Relaxed crystal structures

SrMg9Pd3 (C2/m), relaxed in r2SCAN:
{"group": "C2/m", "cell": {"a": 5.637, "b": 14.119, "c": 7.275, "beta": 111.59}, "sites": [["Sr", "2a", 0, 0, 0], ["Mg", "2c", 0, 0, 0.5], ["Mg", "8j", 0.0929, 0.3849, 0.2181], ["Mg", "8j", 0.1618, 0.1792, 0.3283], ["Pd", "2d", 0, 0.5, 0.5], ["Pd", "4e", 0.25, 0.25, 0]]}

MgPdTe (F-43m), relaxed in PBEsol:
{"group": "F-43m", "cell": {"a": 6.324}, "sites": [["Mg", "4a", 0, 0, 0], ["Te", "4b", 0.5, 0.5, 0.5], ["Pd", "4c", 0.25, 0.25, 0.25]]}

MgPd2In2 (P-3m1), relaxed in r2SCAN:
{"group": "P-3m1", "cell": {"a": 4.504, "c": 5.498}, "sites": [["Mg", "1a", 0, 0, 0], ["Pd", "2d", "1/3", "2/3", 0.1495], ["In", "2d", "1/3", "2/3", 0.6503]]}

MgPd2Pb2 (P-3m1), relaxed in r2SCAN:
{"group": "P-3m1", "cell": {"a": 4.681, "c": 5.681}, "sites": [["Mg", "1a", 0, 0, 0], ["Pd", "2d", "1/3", "2/3", 0.1485], ["Pb", "2d", "1/3", "2/3", 0.6639]]}

MgPdAu6 (Fm-3m), relaxed in r2SCAN:
{"group": "Fm-3m", "cell": {"a": 8.178}, "sites": [["Mg", "4a", 0, 0, 0], ["Pd", "4b", 0.5, 0.5, 0.5], ["Au", "24d", 0, 0.25, 0.25]]}

MgPdAu2 (P4/mmm), relaxed in r2SCAN:
{"group": "P4/mmm", "cell": {"a": 4.02, "c": 4.045}, "sites": [["Mg", "1a", 0, 0, 0], ["Pd", "1c", 0.5, 0.5, 0], ["Au", "2e", 0, 0.5, 0.5]]}

MgPdHg2 (Fm-3m), relaxed in r2SCAN:
{"group": "Fm-3m", "cell": {"a": 6.659}, "sites": [["Mg", "4a", 0, 0, 0], ["Pd", "4b", 0.5, 0.5, 0.5], ["Hg", "8c", 0.25, 0.25, 0.25]]}

MgPdHg2 (I4/mmm), relaxed in r2SCAN:
{"group": "I4/mmm", "cell": {"a": 4.151, "c": 8.547}, "sites": [["Mg", "2a", 0, 0, 0], ["Pd", "2b", 0, 0, 0.5], ["Hg", "4d", 0, 0.5, 0.25]]}

MgPdCd2 (P4/mmm), relaxed in PBEsol:
{"group": "P4/mmm", "cell": {"a": 4.084, "c": 4.255}, "sites": [["Mg", "1a", 0, 0, 0], ["Pd", "1c", 0.5, 0.5, 0], ["Cd", "2e", 0, 0.5, 0.5]]}

MgPd3Te4 (P-3m1), relaxed in PBEsol:
{"group": "P-3m1", "cell": {"a": 4.249, "c": 11.299}, "sites": [["Mg", "1a", 0, 0, 0], ["Pd", "2c", 0, 0, 0.2505], ["Pd", "1b", 0, 0, 0.5], ["Te", "2d", "1/3", "2/3", 0.1455], ["Te", "2d", "1/3", "2/3", 0.6158]]}

MgPd3Te6 (P-31m), relaxed in PBEsol:
{"group": "P-31m", "cell": {"a": 7.17, "c": 5.362}, "sites": [["Mg", "1b", 0, 0, 0.5], ["Pd", "1a", 0, 0, 0], ["Pd", "2c", "1/3", "2/3", 0], ["Te", "6k", 0.3516, 0, 0.2545]]}

MgPd3Te4 (P-3m1), relaxed in r2SCAN:
{"group": "P-3m1", "cell": {"a": 4.269, "c": 11.515}, "sites": [["Mg", "1a", 0, 0, 0], ["Pd", "2c", 0, 0, 0.2504], ["Pd", "1b", 0, 0, 0.5], ["Te", "2d", "1/3", "2/3", 0.1416], ["Te", "2d", "1/3", "2/3", 0.6161]]}

MgPd5Te4 (C2), relaxed in PBEsol:
{"group": "C2", "cell": {"a": 6.737, "b": 6.845, "c": 9.293, "beta": 93.16}, "sites": [["Mg", "2a", 0, 0.75, 0], ["Pd", "2b", 0, 0.7494, 0.5], ["Pd", "4c", 0.3845, 0.8829, 0.1215], ["Pd", "4c", 0.3804, 0.8794, 0.6168], ["Te", "4c", 0.7701, 0.0057, 0.1459], ["Te", "4c", 0.7649, 0.0069, 0.6356]]}

MgPd3Sb8 (R-3), relaxed in r2SCAN:
{"group": "R-3", "cell": {"a": 9.348, "c": 11.622}, "sites": [["Mg", "3a", 0, 0, 0], ["Pd", "9e", 0.5, 0, 0], ["Sb", "6c", 0, 0, 0.3753], ["Sb", "18f", 0.6646, 0.5964, 0.2009]]}

MgPd5Au6 (P-3m1), relaxed in r2SCAN:
{"group": "P-3m1", "cell": {"a": 5.687, "c": 6.97}, "sites": [["Mg", "1a", 0, 0, 0], ["Pd", "3e", 0.5, 0, 0], ["Pd", "2d", "1/3", "2/3", 0.3261], ["Au", "6i", 0.8331, 0.1669, 0.3284]]}

MgPdCd2 (I4/mmm), relaxed in r2SCAN:
{"group": "I4/mmm", "cell": {"a": 4.065, "c": 8.715}, "sites": [["Mg", "2a", 0, 0, 0], ["Pd", "2b", 0, 0, 0.5], ["Cd", "4d", 0, 0.5, 0.25]]}

MgPdAu6 (I4/mmm), relaxed in r2SCAN:
{"group": "I4/mmm", "cell": {"a": 4.027, "c": 16.808}, "sites": [["Mg", "2a", 0, 0, 0], ["Pd", "2b", 0, 0, 0.5], ["Au", "4e", 0, 0, 0.2543], ["Au", "8g", 0, 0.5, 0.1196]]}

MgPdAu6 (Fmmm), relaxed in r2SCAN:
{"group": "Fmmm", "cell": {"a": 5.771, "b": 11.671, "c": 8.1}, "sites": [["Mg", "4a", 0, 0, 0], ["Pd", "4b", 0, 0, 0.5], ["Au", "8h", 0, 0.2516, 0], ["Au", "16k", 0.25, 0.1217, 0.25]]}
